Relaxed crystal structures

CsLi2Br3 (Cmcm), relaxed in r2SCAN+rVV10:
{"group": "Cmcm", "cell": {"a": 9.992, "b": 11.892, "c": 6.035}, "sites": [["Cs", "4c", 0, 0.6744, 0.25], ["Li", "8e", 0.1588, 0, 0], ["Br", "4c", 0, 0.1082, 0.25], ["Br", "8g", 0.2905, 0.8832, 0.25]]}

CsLi2Br3 (Cmc21), relaxed in r2SCAN+rVV10:
{"group": "Cmc2_1", "cell": {"a": 12.992, "b": 7.717, "c": 7.167}, "sites": [["Cs", "4a", 0, 0.6911, 0.245], ["Li", "8b", 0.1876, 0.1477, 0.2301], ["Br", "8b", 0.2643, 0.0936, 0.5434], ["Br", "4a", 0, 0.1744, 0.257]]}

CsK2Br3 (Cmcm), relaxed in r2SCAN+rVV10:
{"group": "Cmcm", "cell": {"a": 16.498, "b": 10.338, "c": 6.785}, "sites": [["Cs", "4c", 0, 0.1533, 0.25], ["K", "8g", 0.1704, 0.6536, 0.25], ["Br", "4c", 0, 0.8043, 0.25], ["Br", "8g", 0.1776, 0.3451, 0.25]]}

CsRb4Br5 (C2/m), relaxed in r2SCAN+rVV10:
{"group": "C2/m", "cell": {"a": 25.332, "b": 6.883, "c": 10.891, "beta": 104.97}, "sites": [["Cs", "4i", 0.9526, 0, 0.2733], ["Rb", "4i", 0.1499, 0, 0.1929], ["Rb", "4i", 0.0887, 0.5, 0.4373], ["Rb", "4i", 0.8207, 0.5, 0.0952], ["Rb", "4i", 0.2743, 0.5, 0.3655], ["Br", "4i", 0.9513, 0.5, 0.2877], ["Br", "4i", 0.1433, 0.5, 0.1835], ["Br", "4i", 0.094, 0, 0.4433], ["Br", "4i", 0.8141, 0, 0.0856], ["Br", "4i", 0.2787, 0, 0.373]]}

Cs2K7Br9 (Amm2), relaxed in r2SCAN+rVV10:
{"group": "Amm2", "cell": {"a": 6.657, "b": 6.641, "c": 33.559}, "sites": [["Cs", "2a", 0, 0, 0], ["Cs", "2a", 0, 0, 0.4071], ["K", "2b", 0.5, 0, 0.0978], ["K", "2a", 0, 0, 0.2023], ["K", "2b", 0.5, 0, 0.2963], ["K", "2a", 0, 0, 0.609], ["K", "2b", 0.5, 0, 0.7003], ["K", "2a", 0, 0, 0.7988], ["K", "2b", 0.5, 0, 0.8965], ["Br", "2b", 0.5, 0, -0.0036], ["Br", "2a", 0, 0, 0.1041], ["Br", "2b", 0.5, 0, 0.1975], ["Br", "2a", 0, 0, 0.2987], ["Br", "2b", 0.5, 0, 0.3918], ["Br", "2b", 0.5, 0, 0.6025], ["Br", "2a", 0, 0, 0.7025], ["Br", "2b", 0.5, 0, 0.7977], ["Br", "2a", 0, 0, 0.8947]]}

Cs2Rb7Br9 (Amm2), relaxed in r2SCAN+rVV10:
{"group": "Amm2", "cell": {"a": 6.874, "b": 6.893, "c": 35.006}, "sites": [["Cs", "2a", 0, 0, 0], ["Cs", "2a", 0, 0, 0.3969], ["Rb", "2b", 0.5, 0, 0.0976], ["Rb", "2a", 0, 0, 0.1995], ["Rb", "2b", 0.5, 0, 0.2964], ["Rb", "2a", 0, 0, 0.6078], ["Rb", "2b", 0.5, 0, 0.7019], ["Rb", "2a", 0, 0, 0.8002], ["Rb", "2b", 0.5, 0, 0.9004], ["Br", "2b", 0.5, 0, -0.0012], ["Br", "2a", 0, 0, 0.1011], ["Br", "2b", 0.5, 0, 0.1977], ["Br", "2a", 0, 0, 0.2961], ["Br", "2b", 0.5, 0, 0.393], ["Br", "2b", 0.5, 0, 0.6048], ["Br", "2a", 0, 0, 0.7029], ["Br", "2b", 0.5, 0, 0.8005], ["Br", "2a", 0, 0, 0.8988]]}

Cs2Rb5In2Br9 (Amm2), relaxed in r2SCAN+rVV10:
{"group": "Amm2", "cell": {"a": 6.812, "b": 6.805, "c": 33.943}, "sites": [["Cs", "2a", 0, 0, 0], ["Cs", "2a", 0, 0, 0.4049], ["Rb", "2b", 0.5, 0, 0.094], ["Rb", "2a", 0, 0, 0.2], ["Rb", "2b", 0.5, 0, 0.3002], ["In", "2a", 0, 0, 0.5995], ["Rb", "2b", 0.5, 0, 0.695], ["Rb", "2a", 0, 0, 0.797], ["In", "2b", 0.5, 0, 0.8999], ["Br", "2b", 0.5, 0, -0.0098], ["Br", "2a", 0, 0, 0.1026], ["Br", "2b", 0.5, 0, 0.1972], ["Br", "2a", 0, 0, 0.2989], ["Br", "2b", 0.5, 0, 0.3995], ["Br", "2b", 0.5, 0, 0.5973], ["Br", "2a", 0, 0, 0.6865], ["Br", "2b", 0.5, 0, 0.7938], ["Br", "2a", 0, 0, 0.8965]]}

Cs2Rb5Tl2Br9 (Amm2), relaxed in r2SCAN+rVV10:
{"group": "Amm2", "cell": {"a": 6.817, "b": 6.837, "c": 34.47}, "sites": [["Cs", "2a", 0, 0, 0], ["Cs", "2a", 0, 0, 0.3974], ["Rb", "2b", 0.5, 0, 0.095], ["Tl", "2a", 0, 0, 0.1973], ["Rb", "2b", 0.5, 0, 0.2936], ["Tl", "2a", 0, 0, 0.6048], ["Rb", "2b", 0.5, 0, 0.6972], ["Rb", "2a", 0, 0, 0.7955], ["Rb", "2b", 0.5, 0, 0.8974], ["Br", "2b", 0.5, 0, -0.0042], ["Br", "2a", 0, 0, 0.1028], ["Br", "2b", 0.5, 0, 0.1952], ["Br", "2a", 0, 0, 0.2929], ["Br", "2b", 0.5, 0, 0.3907], ["Br", "2b", 0.5, 0, 0.6005], ["Br", "2a", 0, 0, 0.6942], ["Br", "2b", 0.5, 0, 0.7962], ["Br", "2a", 0, 0, 0.8955]]}

Cs2Rb5K2Br9 (Amm2), relaxed in r2SCAN+rVV10:
{"group": "Amm2", "cell": {"a": 6.838, "b": 6.825, "c": 34.474}, "sites": [["Cs", "2a", 0, 0, 0], ["K", "2a", 0, 0, 0.201], ["Rb", "2a", 0, 0, 0.3981], ["Rb", "2a", 0, 0, 0.5971], ["Rb", "2a", 0, 0, 0.7962], ["Cs", "2b", 0.5, 0, 0.1008], ["K", "2b", 0.5, 0, 0.2969], ["Rb", "2b", 0.5, 0, 0.6976], ["Rb", "2b", 0.5, 0, 0.8914], ["Br", "2a", 0, 0, 0.1043], ["Br", "2a", 0, 0, 0.2963], ["Br", "2a", 0, 0, 0.4978], ["Br", "2a", 0, 0, 0.6971], ["Br", "2a", 0, 0, 0.8971], ["Br", "2b", 0.5, 0, 0.2027], ["Br", "2b", 0.5, 0, 0.3907], ["Br", "2b", 0.5, 0, 0.599], ["Br", "2b", 0.5, 0, 0.7957]]}

CsRb2K2Br5 (C2/m), relaxed in r2SCAN+rVV10:
{"group": "C2/m", "cell": {"a": 25.046, "b": 6.792, "c": 10.622, "beta": 104.06}, "sites": [["Cs", "4i", 0.9557, 0, 0.2684], ["K", "4i", 0.1546, 0, 0.1988], ["Rb", "4i", 0.0902, 0.5, 0.4402], ["Rb", "4i", 0.8201, 0.5, 0.0972], ["K", "4i", 0.275, 0.5, 0.3651], ["Br", "4i", 0.9531, 0.5, 0.282], ["Br", "4i", 0.1491, 0.5, 0.1902], ["Br", "4i", 0.0982, 0, 0.4452], ["Br", "4i", 0.8157, 0, 0.0852], ["Br", "4i", 0.2763, 0, 0.377]]}

CsRb2K2Br5 (C2/m), relaxed in r2SCAN:
{"group": "C2/m", "cell": {"a": 25.422, "b": 6.863, "c": 10.773, "beta": 104.13}, "sites": [["Cs", "4i", 0.9543, 0, 0.2744], ["K", "4i", 0.1565, 0, 0.1989], ["Rb", "4i", 0.0903, 0.5, 0.4364], ["Rb", "4i", 0.8202, 0.5, 0.0965], ["K", "4i", 0.2756, 0.5, 0.3675], ["Br", "4i", 0.9523, 0.5, 0.2861], ["Br", "4i", 0.1515, 0.5, 0.1918], ["Br", "4i", 0.0981, 0, 0.4394], ["Br", "4i", 0.8161, 0, 0.0858], ["Br", "4i", 0.277, 0, 0.3769]]}
